Relaxed point defects in ZnZrN2 (Pna21)

Each is one defect in a periodic cell, named by the atoms that it adds and removes. Nearby atoms may have rearranged, and its site needn't be the most stable one. Unless it was free, the lattice is the bulk crystal's, which may come from another functional.

N in place of one Zr atom (N33Zn16Zr15, charge +3, atomic moments summing to 1.5 μB), loosely relaxed in r2SCAN+rVV10:
64
Lattice="0 0 10.3976 -6.0409 -6.8376 5.1988 6.0409 -6.8376 5.1988" pbc="T T T"
Zr -0.515 -0.785 2.226
N -0.441 -0.815 4.318
N 2.51 -5.997 4.585
N -0.542 -4.225 4.609
N -4.021 -5.919 4.727
Zr 3.72 -4.444 5.122
Zr 0.525 -5.87 5.233
Zr -2.545 -4.359 5.155
Zn 0.379 -2.5 5.182
N 3.49 -7.719 7.142
N 0.489 -9.457 7.214
N -2.658 -7.741 7.229
N 3.568 -4.339 7.151
N -2.507 -4.239 7.2
N 0.493 -6.014 7.318
N 0.38 -2.46 7.26
Zr -0.613 -7.759 7.693
Zn -3.515 -5.966 7.677
Zr 2.463 -9.385 7.847
Zn 2.547 -5.991 7.813
Zn -0.521 -4.236 7.785
Zr -3.637 -9.41 7.928
Zr -0.515 -0.746 7.982
N -3.469 -6.013 9.717
N -0.498 -7.791 9.787
N -0.474 -4.307 9.82
N 2.611 -5.985 9.85
N -0.116 -11.468 9.956
N -3.485 -9.533 10.024
N 2.577 -9.404 9.96
Zr 0.575 -6.052 10.296
Zn 0.562 -9.426 10.402
Zn -2.494 -7.694 10.388
Zn 3.677 -7.654 10.364
Zr -2.477 -4.321 10.376
Zr 3.656 -4.294 10.397
Zn 0.773 -2.915 10.42
N 0.654 -12.624 10.471
N 0.648 -12.628 11.976
N 0.443 -2.581 12.327
N 0.438 -9.328 12.417
N 0.477 -6.013 12.399
N -2.611 -7.627 12.451
N 3.606 -7.619 12.452
N -2.602 -4.29 12.493
N 3.588 -4.195 12.543
Zr -3.59 -9.424 12.759
Zn -0.471 -11.078 12.862
Zr 2.486 -9.334 12.854
Zn 2.503 -5.963 12.924
Zr -0.618 -7.657 13.046
Zn -3.679 -5.99 13.018
Zn -0.543 -4.279 12.964
N -0.421 -11.145 14.9
N -3.466 -9.486 14.887
N 2.487 -9.474 14.953
N -0.594 -7.577 15.164
N 5.922 -6.958 15.331
Zr 0.581 -12.859 15.485
Zn 0.471 -9.437 15.553
Zn -2.686 -7.776 15.613
Zn 3.034 -7.742 15.635
N 0.45 -12.873 17.534
Zn -0.397 -11.175 18.193

N in place of one Zr atom (N33Zn16Zr15, charge -1), loosely relaxed in r2SCAN+rVV10:
64
Lattice="0 0 10.3976 -6.0409 -6.8376 5.1988 6.0409 -6.8376 5.1988" pbc="T T T"
Zr -0.534 -0.797 2.106
N -0.544 -0.947 4.367
N 2.598 -5.976 4.596
N -0.42 -4.266 4.586
Zr 0.605 -5.914 5.194
Zr 3.687 -4.39 5.153
Zr -2.424 -4.321 5.167
Zn 0.349 -2.512 5.191
N 0.457 -9.428 7.245
N -2.626 -7.719 7.217
N 3.387 -7.668 7.212
N 3.552 -4.315 7.181
N 0.383 -2.495 7.231
N 0.489 -5.967 7.268
N -2.529 -4.254 7.282
Zr -0.603 -7.706 7.654
Zn -3.557 -5.971 7.725
Zr 2.457 -9.381 7.811
Zn 2.512 -5.992 7.821
Zn -0.519 -4.229 7.79
Zr -3.618 -9.381 7.914
Zr -0.535 -0.785 8.001
N -0.513 -7.696 9.75
N -3.431 -6.053 9.832
N -0.459 -4.292 9.819
N 2.531 -9.407 9.913
N 2.55 -5.99 9.855
N -0.046 -11.271 9.952
N -3.476 -9.55 10.023
N -0.616 -0.915 10.079
N 0.481 -12.252 10.267
Zr 0.542 -5.986 10.349
Zr -2.48 -4.305 10.311
Zn 0.53 -2.574 10.343
Zn 0.659 -9.124 10.447
Zn -2.481 -7.699 10.399
Zn 3.652 -7.676 10.365
Zr 3.493 -4.233 10.388
N 0.395 -9.362 12.414
N -2.564 -7.678 12.406
N 3.547 -7.659 12.437
N 0.484 -6.044 12.447
N -2.519 -4.202 12.39
N 0.542 -2.624 12.388
N 3.544 -4.21 12.521
Zr -3.616 -9.397 12.783
N 0.481 -12.757 12.889
Zr 2.456 -9.363 12.902
Zn 2.52 -5.987 12.938
Zn -0.514 -4.25 12.949
Zn -3.629 -5.972 12.96
Zn -0.516 -11.057 13.056
Zr -0.631 -7.678 13.086
N -3.546 -9.41 14.878
N -3.311 -5.947 14.912
N 2.445 -9.449 14.967
Zr 0.517 -12.914 15.206
N -0.557 -11.058 15.155
N -0.487 -7.626 15.169
Zn 0.512 -9.37 15.57
Zn 3.432 -7.763 15.567
Zn -2.724 -7.668 15.578
N 0.49 -12.906 17.457
Zn -0.439 -11.191 17.592

N in place of one Zr atom (N33Zn16Zr15, charge -3, atomic moments summing to 1.3 μB), loosely relaxed in r2SCAN+rVV10:
64
Lattice="0 0 10.3976 -6.0409 -6.8376 5.1988 6.0409 -6.8376 5.1988" pbc="T T T"
N 0.532 -2.614 2.019
Zr -0.531 -0.768 2.079
N -0.603 -0.885 4.368
N 2.639 -5.988 4.59
N -0.542 -4.186 4.659
Zr -2.598 -4.499 5.026
Zr 0.657 -5.792 5.224
Zr 3.836 -4.443 5.165
Zn 0.12 -2.455 5.263
N -2.57 -4.345 7.129
N -2.647 -7.766 7.218
N 3.381 -7.672 7.206
N 3.588 -4.365 7.216
N 0.49 -9.458 7.259
N 0.512 -5.883 7.277
N 0.319 -2.476 7.259
Zr -0.565 -7.697 7.472
Zn -3.539 -5.99 7.769
Zn 2.506 -5.996 7.836
Zn -0.613 -4.224 7.787
Zr 2.435 -9.33 7.941
Zr -3.613 -9.449 7.959
Zr -0.56 -0.753 8.047
N -0.501 -7.668 9.618
N -0.515 -4.313 9.838
N -3.424 -6.041 9.857
N 2.483 -5.998 9.878
N 1.044 -11.689 9.972
N -0.108 -11.196 9.958
N -3.406 -9.606 10.027
N 2.489 -9.342 10.028
N -0.585 -0.887 10.126
Zn -2.426 -7.738 10.311
Zr 3.487 -4.252 10.335
Zn 3.604 -7.655 10.396
Zr 0.478 -6.024 10.397
Zr -2.51 -4.292 10.407
Zn 0.488 -2.606 10.351
Zn 0.469 -9.175 10.49
N -2.585 -7.801 12.269
N 3.502 -4.243 12.448
N 0.34 -9.213 12.531
N 3.534 -7.645 12.463
N 0.381 -6.017 12.523
N -2.582 -4.163 12.489
Zr -3.638 -9.464 12.664
Zr 2.426 -9.385 12.762
N 0.503 -12.756 12.916
Zn -3.665 -6.085 12.922
Zn -0.466 -11.005 13.005
Zn 2.468 -6.008 12.961
Zn -0.56 -4.201 13.03
Zr -0.818 -7.523 13.342
N -2.543 -6.324 14.532
N -3.6 -9.461 14.811
N 2.516 -9.488 14.863
N -0.551 -11.046 15.15
Zr 0.502 -12.888 15.188
N -0.223 -7.624 15.401
Zn 0.626 -9.436 15.569
Zn 3.417 -7.786 15.558
Zn -2.884 -7.802 15.653
N 0.48 -12.906 17.471
Zn -0.464 -11.191 17.752

N in place of one Zr atom (N33Zn16Zr15, charge -5), loosely relaxed in r2SCAN+rVV10:
64
Lattice="0 0 10.3976 -6.0409 -6.8376 5.1988 6.0409 -6.8376 5.1988" pbc="T T T"
Zr -0.593 -0.889 1.9
N -0.63 -1.027 4.353
N -0.367 -4.313 4.593
Zr -2.431 -4.356 5.036
Zr 3.622 -4.285 4.994
Zr 0.627 -5.982 5.199
Zn 0.387 -2.506 5.159
N -2.378 -7.746 7.14
N 3.29 -7.68 7.134
N -2.433 -4.229 7.138
N 3.44 -4.213 7.11
N 0.365 -2.461 7.225
N 0.524 -5.988 7.285
Zr -0.466 -7.787 7.725
N -4.893 -6.658 7.659
Zn -0.476 -4.231 7.729
Zr -3.708 -9.207 7.833
Zn -3.104 -5.959 7.777
Zn 2.595 -5.932 7.775
Zr 2.456 -9.354 7.884
Zr -0.55 -0.727 7.961
N -0.564 -10.925 9.685
N -0.473 -7.65 9.794
N 2.596 -5.943 9.815
N -0.47 -4.293 9.754
N -3.587 -9.348 9.909
N -3.35 -5.939 9.865
N 2.489 -9.388 9.977
N -0.642 -0.966 10.041
Zn 3.627 -7.651 10.339
Zr 0.579 -5.958 10.294
Zn 0.548 -2.61 10.273
Zn 0.461 -9.45 10.361
Zn -2.48 -7.659 10.363
Zr -2.458 -4.234 10.372
Zr 3.563 -4.215 10.46
N 0.492 -2.731 12.293
N 0.43 -9.301 12.387
N -2.56 -7.667 12.372
N 3.53 -7.61 12.401
N 0.477 -6.015 12.37
N -2.505 -4.162 12.471
N 3.383 -4.12 12.535
Zr 2.48 -9.362 12.742
N -0.066 -12.67 12.828
Zr -3.631 -9.35 12.819
Zn 2.486 -5.931 12.91
Zn -0.682 -10.846 12.979
Zr -0.606 -7.651 13.008
Zn -3.708 -5.999 12.954
Zn -0.487 -4.288 12.968
N 2.462 -9.477 14.818
Zr 0.481 -12.989 14.917
N -3.516 -9.405 14.905
N -3.223 -6.017 14.852
N 2.553 -6.042 14.921
N -0.563 -11.044 15.045
N -0.409 -7.694 15.071
Zn 0.544 -9.475 15.536
Zn 3.369 -7.778 15.475
Zn -2.573 -7.683 15.54
N 0.468 -12.898 17.383
N 0.549 -9.482 17.558
Zn -0.309 -11.245 18.181

N in place of one Zr atom (N33Zn16Zr15, charge +2, atomic moments summing to 0.7 μB), loosely relaxed in r2SCAN+rVV10:
64
Lattice="0 0 10.3976 -6.0409 -6.8376 5.1988 6.0409 -6.8376 5.1988" pbc="T T T"
Zr -0.51 -0.783 2.191
N -0.441 -0.813 4.305
N 2.5 -5.989 4.576
N -0.554 -4.223 4.609
N -3.995 -5.952 4.752
Zr 3.731 -4.453 5.126
Zr 0.523 -5.859 5.237
Zr -2.567 -4.346 5.156
Zn 0.366 -2.495 5.175
N 3.472 -7.707 7.147
N 0.478 -9.47 7.213
N -2.662 -7.75 7.237
N 3.573 -4.341 7.151
N -2.512 -4.234 7.201
N 0.395 -2.461 7.246
N 0.489 -6.009 7.322
Zr -0.62 -7.765 7.675
Zn -3.528 -5.96 7.683
Zr 2.456 -9.379 7.837
Zn 2.55 -5.986 7.813
Zn -0.525 -4.223 7.779
Zr -3.63 -9.414 7.937
Zr -0.504 -0.751 7.972
N -3.462 -6.009 9.725
N -0.493 -7.786 9.769
N 2.611 -5.974 9.849
N -0.474 -4.295 9.815
N 2.563 -9.395 9.945
N -0.128 -11.518 9.954
N -3.471 -9.535 10.035
N -0.143 -0.181 10.117
Zr 0.572 -6.046 10.283
Zn 0.563 -9.41 10.421
Zn -2.485 -7.69 10.388
Zn 3.68 -7.647 10.362
Zr -2.475 -4.321 10.384
Zr 3.662 -4.28 10.391
Zn 0.78 -2.899 10.413
N 0.65 -12.677 10.49
N 0.637 -12.665 12.003
N 0.461 -2.59 12.324
N 0.443 -9.316 12.431
N -2.596 -7.622 12.449
N 3.603 -7.62 12.446
N 0.474 -6.007 12.384
N -2.604 -4.287 12.497
N 3.591 -4.198 12.535
Zr -3.577 -9.42 12.744
Zn -0.438 -11.091 12.859
Zr 2.485 -9.333 12.87
Zn 2.501 -5.962 12.915
Zn -3.677 -5.998 13.045
Zn -0.537 -4.272 12.966
Zr -0.611 -7.651 13.056
N -0.419 -11.144 14.901
N -3.458 -9.478 14.873
N 2.494 -9.469 14.968
N -0.591 -7.564 15.178
Zr 0.582 -12.86 15.473
Zn 0.462 -9.434 15.559
Zn -2.766 -7.725 15.616
Zn 3.048 -7.727 15.634
N 0.463 -12.879 17.524
Zn -0.384 -11.193 18.225

N in place of one Zr atom (N33Zn16Zr15, charge -2, atomic moments summing to 0.7 μB), loosely relaxed in r2SCAN+rVV10:
64
Lattice="0 0 10.3976 -6.0409 -6.8376 5.1988 6.0409 -6.8376 5.1988" pbc="T T T"
N 0.532 -2.606 1.998
Zr -0.528 -0.761 2.075
N -0.585 -0.897 4.362
N 2.632 -5.99 4.584
N -0.486 -4.18 4.644
Zr -2.5 -4.463 5.043
Zr 0.657 -5.808 5.234
Zr 3.767 -4.446 5.179
Zn 0.186 -2.45 5.258
N -2.565 -4.334 7.146
N -2.659 -7.762 7.217
N 3.387 -7.667 7.201
N 3.586 -4.373 7.207
N 0.481 -9.46 7.269
N 0.506 -5.895 7.286
N 0.325 -2.47 7.259
Zr -0.581 -7.703 7.489
Zn -3.539 -5.987 7.765
Zn 2.499 -6.009 7.842
Zn -0.6 -4.216 7.79
Zr -3.624 -9.443 7.945
Zr 2.443 -9.337 7.903
Zr -0.568 -0.751 8.034
N -0.515 -7.676 9.629
N -3.425 -6.056 9.849
N -0.51 -4.301 9.832
N 2.486 -6.018 9.878
N -0.041 -11.19 10.02
N -3.436 -9.618 10.029
N 2.489 -9.391 9.991
N 0.945 -11.831 10.133
N -0.586 -0.861 10.113
Zn -2.43 -7.742 10.328
Zr 3.461 -4.26 10.34
Zn 0.481 -2.587 10.338
Zn 3.616 -7.683 10.383
Zr 0.473 -6.017 10.38
Zr -2.506 -4.304 10.39
Zn 0.532 -9.103 10.503
N -2.604 -7.786 12.283
N 0.331 -9.216 12.524
N 3.523 -7.656 12.451
N 0.383 -6.017 12.505
N -2.568 -4.166 12.47
N 3.502 -4.247 12.46
Zr -3.644 -9.459 12.677
Zr 2.423 -9.386 12.793
N 0.496 -12.732 12.908
Zn -3.657 -6.071 12.921
Zn 2.457 -6.015 12.946
Zn -0.475 -10.991 13.047
Zn -0.54 -4.202 13.004
Zr -0.822 -7.509 13.332
N -2.568 -6.282 14.554
N -3.596 -9.455 14.813
N 2.506 -9.485 14.884
Zr 0.51 -12.904 15.187
N -0.565 -11.054 15.181
N -0.25 -7.624 15.394
Zn 0.615 -9.419 15.568
Zn -2.88 -7.789 15.649
Zn 3.427 -7.789 15.559
N 0.485 -12.895 17.481
Zn -0.472 -11.181 17.575

N in place of one Zr atom (N33Zn16Zr15, charge -4, atomic moments summing to 0.7 μB), loosely relaxed in r2SCAN+rVV10:
64
Lattice="0 0 10.3976 -6.0409 -6.8376 5.1988 6.0409 -6.8376 5.1988" pbc="T T T"
Zr -0.606 -0.935 1.961
N -0.572 -0.927 4.338
N -0.402 -4.262 4.591
Zr 0.613 -5.945 5.147
Zr -2.442 -4.356 5.099
Zr 3.659 -4.332 5.149
Zn 0.403 -2.479 5.132
N -2.439 -7.75 7.179
N 3.279 -7.718 7.166
N 0.516 -5.959 7.224
N -2.442 -4.222 7.209
N 0.349 -2.424 7.219
N 3.433 -4.202 7.257
N -4.983 -6.473 7.484
Zr -0.484 -7.748 7.689
Zn -0.456 -4.213 7.732
Zr -3.6 -9.36 7.819
Zn -3.148 -5.968 7.79
Zn 2.548 -5.973 7.782
Zr 2.428 -9.409 7.858
Zr -0.548 -0.717 8.009
N -0.584 -10.925 9.68
N -0.471 -7.647 9.766
N -3.388 -5.996 9.839
N 2.579 -5.992 9.812
N -0.444 -4.31 9.763
N -3.562 -9.443 9.908
N 2.509 -9.403 9.954
N -0.652 -1 10.079
Zn 0.468 -9.455 10.343
Zn -2.472 -7.725 10.336
Zn 3.647 -7.677 10.328
Zr 0.58 -5.982 10.342
Zr -2.453 -4.257 10.306
Zr 3.572 -4.247 10.315
Zn 0.551 -2.62 10.311
N -2.567 -7.661 12.347
N 0.552 -2.733 12.341
N 0.436 -9.273 12.376
N 3.566 -7.621 12.404
N 0.491 -6.024 12.425
N -2.503 -4.185 12.387
N 3.484 -4.212 12.381
N -0.093 -12.608 12.577
Zr -3.655 -9.316 12.85
Zr 2.479 -9.343 12.774
Zn -3.662 -5.97 12.939
Zn 2.53 -5.946 12.918
Zn -0.644 -10.812 12.985
Zr -0.625 -7.65 13.03
Zn -0.505 -4.282 12.966
N 2.457 -9.472 14.842
N -3.23 -6 14.845
N -3.523 -9.386 14.929
N 2.572 -6.026 14.936
N -0.486 -11.079 15.006
N -0.432 -7.682 15.095
Zr 0.52 -12.923 15.181
Zn 0.542 -9.442 15.547
Zn 3.368 -7.777 15.506
Zn -2.609 -7.664 15.569
N 0.477 -12.877 17.374
N 0.503 -9.469 17.557
Zn -0.446 -11.206 18.146

Zn in place of one N atom (N31Zn17Zr16, charge +1), loosely relaxed in r2SCAN+rVV10:
64
Lattice="0 0 10.3976 -6.0409 -6.8376 5.1988 6.0409 -6.8376 5.1988" pbc="T T T"
N 0.498 -2.45 1.949
Zr -0.595 -0.839 2.526
N 2.615 -5.991 4.615
N -0.458 -4.403 4.568
N -0.506 -0.869 4.622
Zr -5.327 -6.098 5.07
Zr 3.731 -4.363 5.136
Zn 0.513 -2.59 5.146
Zr -2.412 -4.315 5.277
Zr 0.751 -5.818 5.531
N 3.451 -7.724 7.174
N 3.522 -4.355 7.223
N 0.487 -2.627 7.178
N -2.616 -7.722 7.296
N -2.584 -4.175 7.363
N 0.546 -6.013 7.58
Zr 2.482 -9.471 7.682
Zr -0.564 -7.787 7.698
Zr -0.614 -0.95 7.692
Zr -3.598 -9.433 7.834
Zn -3.532 -5.988 7.779
Zn 2.598 -6.04 7.897
Zn -0.508 -4.245 7.863
N -0.341 -11.318 9.663
N 2.566 -9.509 9.791
N -0.451 -7.868 9.817
N -3.463 -6.064 9.809
N -0.47 -0.881 9.77
N -3.491 -9.507 9.925
N 2.614 -6.033 9.897
N -0.438 -4.292 9.855
Zn 0.577 -9.623 10.167
Zr -2.455 -4.299 10.196
Zn -2.46 -7.747 10.333
Zr 0.573 -6.061 10.318
Zr 3.621 -4.294 10.332
Zn 0.556 -2.597 10.311
Zn 3.514 -7.764 10.371
Zn -0.4 -8.718 12.21
N -2.477 -4.354 12.32
N 0.535 -12.862 12.359
N -2.348 -7.723 12.401
N 3.398 -7.722 12.416
N 0.486 -5.747 12.385
N 3.544 -4.247 12.421
Zn -0.451 -11.14 12.849
Zn -3.634 -5.992 12.804
Zr -3.506 -9.407 12.856
Zn -0.498 -4.012 12.853
Zr 2.231 -9.278 12.97
Zn 2.436 -5.963 12.977
Zr -0.978 -6.59 13.56
N -0.416 -11.065 14.904
N -3.25 -6.058 14.859
N -3.487 -9.439 14.951
N 2.474 -9.394 15
Zr 0.574 -12.813 15.473
Zn 0.447 -9.298 15.498
Zn 3.544 -7.701 15.525
N -0.446 -7.433 15.489
Zn -2.546 -7.809 15.698
N 0.489 -12.943 17.544
N 0.494 -9.49 17.571
Zn -0.495 -11.187 18.066

Zn in place of one N atom (N31Zn17Zr16, charge +3), loosely relaxed in r2SCAN+rVV10:
64
Lattice="0 0 10.3976 -6.0409 -6.8376 5.1988 6.0409 -6.8376 5.1988" pbc="T T T"
N 0.336 -2.424 2.041
Zr -0.549 -0.716 2.627
N -3.393 -6.032 4.595
N 2.545 -6.029 4.636
N -0.452 -4.278 4.613
N -0.465 -0.724 4.756
Zr 0.537 -6.031 5.11
Zr -2.445 -4.272 5.118
Zr 3.564 -4.302 5.102
Zn 0.545 -2.599 5.109
N 0.405 -2.696 7.128
N 0.465 -9.437 7.23
N -2.509 -7.726 7.2
N 3.592 -7.612 7.21
N 0.466 -6.104 7.221
N 3.351 -4.236 7.198
N -2.662 -4.254 7.25
Zr -0.703 -1.029 7.482
Zr 2.502 -9.356 7.638
Zr -3.651 -9.361 7.71
Zn 2.459 -5.998 7.761
Zn -0.451 -4.373 7.763
Zr -0.553 -7.777 7.866
Zn -3.206 -6.068 7.905
N -0.542 -0.929 9.584
N 2.529 -9.431 9.716
N -3.532 -9.425 9.765
N 2.567 -6 9.792
N -0.424 -4.273 9.778
N -0.42 -11.144 9.864
N -3.45 -6.035 9.864
N -0.478 -7.701 9.979
Zn 0.57 -9.431 10.314
Zn 3.43 -7.721 10.305
Zn -2.536 -7.78 10.404
Zr 0.595 -5.957 10.39
Zr -2.383 -4.32 10.388
Zn 0.425 -2.532 10.385
Zr 3.554 -4.352 10.493
Zn 0.896 -11.725 12.107
N 3.312 -7.744 12.344
N 0.45 -9.671 12.415
N -2.575 -7.788 12.432
N 0.466 -6.006 12.467
N -2.469 -4.258 12.452
N 3.477 -4.282 12.564
Zr -0.557 -7.79 12.828
Zn -3.248 -6.01 12.952
Zn 2.466 -6.026 13.017
Zn -0.472 -4.246 12.988
Zr -3.713 -9.402 13.064
Zr 2.407 -9.388 13.119
Zn -0.99 -10.824 13.245
N -0.491 -7.75 14.901
N -0.482 -11.109 15.092
N -3.557 -9.483 15.168
N 2.545 -9.443 15.201
Zn 0.484 -9.373 15.606
Zn -2.461 -7.74 15.56
Zn 3.602 -7.665 15.553
Zr 0.633 -12.735 15.702
N 0.503 -12.881 17.818
Zn -0.581 -11.027 18.179
Zr 0.598 -12.907 19.997

Zn in place of one N atom (N31Zn17Zr16, charge +5), loosely relaxed in r2SCAN+rVV10:
64
Lattice="0 0 10.3976 -6.0409 -6.8376 5.1988 6.0409 -6.8376 5.1988" pbc="T T T"
N 0.335 -2.467 2.059
Zr -0.554 -0.781 2.665
N -0.44 -4.283 4.641
N 2.618 -6.027 4.651
N -0.479 -0.774 4.781
Zr -2.46 -4.285 4.968
Zr 0.598 -5.997 5.137
Zn 0.561 -2.62 5.128
Zr 3.628 -4.33 5.182
N -3.118 -4.28 7.043
N 0.418 -2.713 7.141
N -2.642 -7.714 7.214
N 3.621 -7.627 7.227
N 0.537 -6.113 7.224
N 0.414 -9.46 7.275
N 3.414 -4.26 7.263
Zr -0.728 -1.086 7.511
Zr 2.464 -9.334 7.612
Zr -3.652 -9.426 7.746
Zr -0.616 -7.743 7.732
Zn 2.516 -6.02 7.805
Zn -0.185 -4.407 7.844
Zn -3.179 -6.004 7.895
N -0.522 -0.972 9.626
N 2.484 -9.408 9.678
N -3.499 -9.495 9.802
N -0.568 -7.635 9.823
N -3.487 -6.026 9.832
N 2.543 -6.035 9.826
N -0.471 -4.294 9.783
N -0.27 -11.193 10.108
Zn 0.531 -9.209 10.136
Zn 3.411 -7.751 10.345
Zn -2.545 -7.792 10.367
Zr 0.566 -5.989 10.396
Zr 3.564 -4.385 10.443
Zn 0.443 -2.578 10.399
Zr -2.396 -4.357 10.48
Zn 1.041 -11.151 11.597
N 0.392 -9.436 12.431
N -2.595 -7.776 12.389
N 3.306 -7.789 12.385
N 0.484 -6.003 12.487
N 3.526 -4.314 12.529
N -2.476 -4.257 12.559
Zn -3.271 -6.029 12.918
Zr -3.682 -9.398 13.043
Zr -0.618 -7.692 12.975
Zn 2.495 -6.028 13.024
Zn -0.441 -4.267 13.011
Zn -0.892 -10.756 13.213
Zr 2.338 -9.353 13.21
Zr -5.403 -6.142 14.749
N -3.38 -6.1 14.938
N -0.435 -11.179 15.038
N -3.557 -9.519 15.142
N -0.49 -7.727 15.057
N 2.543 -9.475 15.295
Zn 0.472 -9.412 15.643
Zn -2.509 -7.782 15.589
Zn 3.624 -7.687 15.57
Zr 0.631 -12.789 15.733
N 0.452 -12.898 17.845
Zn -0.574 -11.076 18.1

Zn in place of one N atom (N31Zn17Zr16, charge -1), loosely relaxed in r2SCAN+rVV10:
64
Lattice="0 0 10.3976 -6.0409 -6.8376 5.1988 6.0409 -6.8376 5.1988" pbc="T T T"
Zr -0.573 -1.022 2.457
N -0.476 -0.852 4.51
N 2.574 -5.975 4.59
N -3.419 -5.911 4.585
N -0.561 -4.259 4.653
Zr 0.527 -5.966 5.054
Zn 0.491 -2.572 5.126
Zr 3.626 -4.304 5.217
Zr -2.52 -4.213 5.379
N 0.445 -5.993 7.138
N -2.406 -7.776 7.186
N 0.422 -2.506 7.163
N 3.409 -7.691 7.27
N 3.334 -4.219 7.303
Zr 2.469 -9.497 7.566
N -2.505 -3.75 7.561
Zr -3.606 -9.394 7.716
Zn -3.936 -6.587 7.713
Zr -0.503 -7.727 7.814
Zn 2.396 -6.027 7.777
Zn -0.421 -4.24 7.755
Zr -0.512 -0.8 7.842
N 2.587 -9.44 9.701
N -3.49 -6.05 9.654
N -0.44 -11.102 9.79
N -3.509 -9.472 9.81
N 2.543 -5.99 9.804
N -0.385 -4.297 9.773
N -0.45 -7.668 9.927
N -0.48 -0.83 9.958
Zr -2.442 -4.306 10.072
Zn 0.612 -9.436 10.341
Zn -2.519 -7.712 10.339
Zn 3.547 -7.708 10.286
Zr 3.592 -4.275 10.283
Zn 0.502 -2.585 10.395
Zr 0.63 -12.759 10.522
Zr 0.594 -5.954 10.462
N -2.503 -4.353 12.183
N 3.638 -7.404 12.315
N 0.701 -9.328 12.426
N -2.586 -7.685 12.359
N 3.561 -4.207 12.356
N 0.428 -2.767 12.408
Zn 1.444 -11.169 12.471
N 0.498 -6.046 12.56
Zn -0.875 -11.782 12.912
Zr -0.589 -7.782 12.895
Zr -3.657 -9.32 12.981
Zn -3.471 -5.952 12.965
Zn 2.552 -5.829 12.951
Zn -0.645 -4.341 12.996
Zr 2.545 -8.866 13.246
N -0.454 -11.17 14.885
N -0.507 -7.709 14.959
N -3.53 -9.379 15.064
N 2.511 -9.329 15.281
Zr 0.586 -12.854 15.509
Zn 0.431 -9.435 15.546
Zn -2.507 -7.632 15.559
Zn 3.579 -7.577 15.701
N 0.56 -12.836 17.605
N 0.43 -9.449 17.579
Zn -0.49 -11.14 18.166

Zn in place of one N atom (N31Zn17Zr16, charge -3), loosely relaxed in r2SCAN+rVV10:
64
Lattice="0 0 10.3976 -6.0409 -6.8376 5.1988 6.0409 -6.8376 5.1988" pbc="T T T"
Zr -0.793 -1.194 2.806
N 2.636 -5.937 4.637
N -0.474 -4.306 4.64
N -0.6 -0.945 4.92
Zr 0.637 -5.94 5.194
Zr -2.466 -4.393 5.238
Zr 3.659 -4.262 5.226
Zn 0.586 -2.641 5.163
N 0.466 -9.437 7.209
N 3.32 -7.759 7.182
N -2.416 -7.649 7.21
N 0.546 -2.621 7.167
N 0.561 -5.989 7.256
N -2.342 -4.186 7.303
N 3.418 -4.154 7.323
Zr -0.624 -0.9 7.321
Zr -3.648 -9.264 7.694
Zr 2.412 -9.464 7.832
Zr -0.483 -7.71 7.769
Zn 2.591 -5.983 7.768
Zn -3.314 -5.945 7.847
Zn -0.38 -4.254 7.811
N -0.562 -0.954 9.476
N -0.473 -11.107 9.658
N -3.474 -9.418 9.775
N -0.458 -7.678 9.849
N 2.58 -6.016 9.807
N -0.356 -4.268 9.834
N 2.466 -9.537 9.939
N -3.319 -5.935 9.906
Zr 0.527 -12.909 9.984
Zr -2.368 -4.204 10.323
Zn 0.435 -9.474 10.393
Zn 3.384 -7.758 10.4
Zn -2.48 -7.708 10.364
Zr 0.604 -5.979 10.393
Zr 3.562 -4.265 10.367
Zn 0.419 -2.446 10.407
N 0.342 -9.333 12.407
N -2.565 -7.659 12.379
N 3.296 -7.69 12.415
N -2.52 -4.248 12.4
N 3.435 -4.199 12.417
N 0.399 -2.702 12.426
Zn 0.503 -12.912 12.506
N 0.501 -6.003 12.469
Zn -3.571 -5.962 12.804
Zr 2.37 -9.444 12.911
Zr -0.61 -7.657 13.012
Zn 2.521 -5.944 13.006
Zn -0.547 -4.341 13
Zn -0.636 -10.994 13.088
Zr -3.614 -9.293 13.07
N -3.443 -6.03 14.858
N 2.508 -9.396 14.972
N -0.484 -10.967 15.146
N -0.459 -7.62 15.096
Zr 0.613 -12.744 15.24
N -3.551 -9.363 15.167
Zn 3.637 -7.677 15.539
Zn 0.568 -9.333 15.593
Zn -2.504 -7.641 15.601
N 0.458 -12.862 17.516
Zn -0.549 -11.138 18.027

Zn in place of one N atom (N31Zn17Zr16, charge +2, atomic moments summing to 0.6 μB), loosely relaxed in r2SCAN+rVV10:
64
Lattice="0 0 10.3976 -6.0409 -6.8376 5.1988 6.0409 -6.8376 5.1988" pbc="T T T"
N 0.512 -2.459 1.946
Zr -0.582 -0.833 2.51
N -0.462 -4.448 4.532
N 2.626 -6.014 4.609
N -0.506 -0.873 4.603
Zr -5.323 -6.074 5.08
Zr 3.719 -4.369 5.114
Zn 0.499 -2.598 5.135
Zr -2.399 -4.298 5.271
Zr 0.763 -5.855 5.494
N 0.506 -9.488 7.214
N 3.464 -7.719 7.178
N 3.538 -4.326 7.205
N 0.474 -2.628 7.168
N -2.608 -7.697 7.295
N -2.578 -4.164 7.36
N 0.555 -6.021 7.551
Zr 2.509 -9.469 7.675
Zr -0.561 -7.78 7.708
Zr -0.623 -0.958 7.712
Zr -3.592 -9.412 7.846
Zn -3.538 -5.977 7.79
Zn 2.618 -6.025 7.888
Zn -0.494 -4.255 7.855
N -0.33 -11.275 9.707
N 2.586 -9.497 9.784
N -0.47 -7.847 9.83
N -3.475 -6.056 9.816
N -0.463 -0.862 9.79
N -3.502 -9.506 9.933
N 2.622 -6.019 9.89
N -0.428 -4.288 9.852
Zn 0.605 -9.57 10.063
Zr -2.445 -4.308 10.212
Zn -2.494 -7.737 10.328
Zr 0.582 -6.048 10.303
Zn 0.561 -2.586 10.308
Zn 3.526 -7.747 10.371
Zr 3.616 -4.287 10.367
Zn -0.461 -8.689 12.1
N -2.449 -4.374 12.339
N 0.533 -12.821 12.368
N -2.344 -7.734 12.4
N 3.391 -7.739 12.418
N 0.471 -5.874 12.388
N 3.536 -4.246 12.459
Zn -3.67 -5.969 12.794
Zn -0.441 -4.049 12.809
Zn -0.494 -11.139 12.914
Zr -3.523 -9.407 12.862
Zr 2.259 -9.31 12.977
Zn 2.435 -5.98 12.976
Zr -1.07 -6.548 13.596
N -3.234 -6.048 14.849
N -0.423 -11.065 14.942
N -3.487 -9.44 14.957
N 2.473 -9.411 15.015
N -0.442 -7.476 15.43
Zr 0.56 -12.823 15.488
Zn 0.462 -9.326 15.542
Zn 3.552 -7.717 15.533
Zn -2.556 -7.819 15.707
N 0.466 -12.942 17.564
Zn -0.498 -11.188 18.093
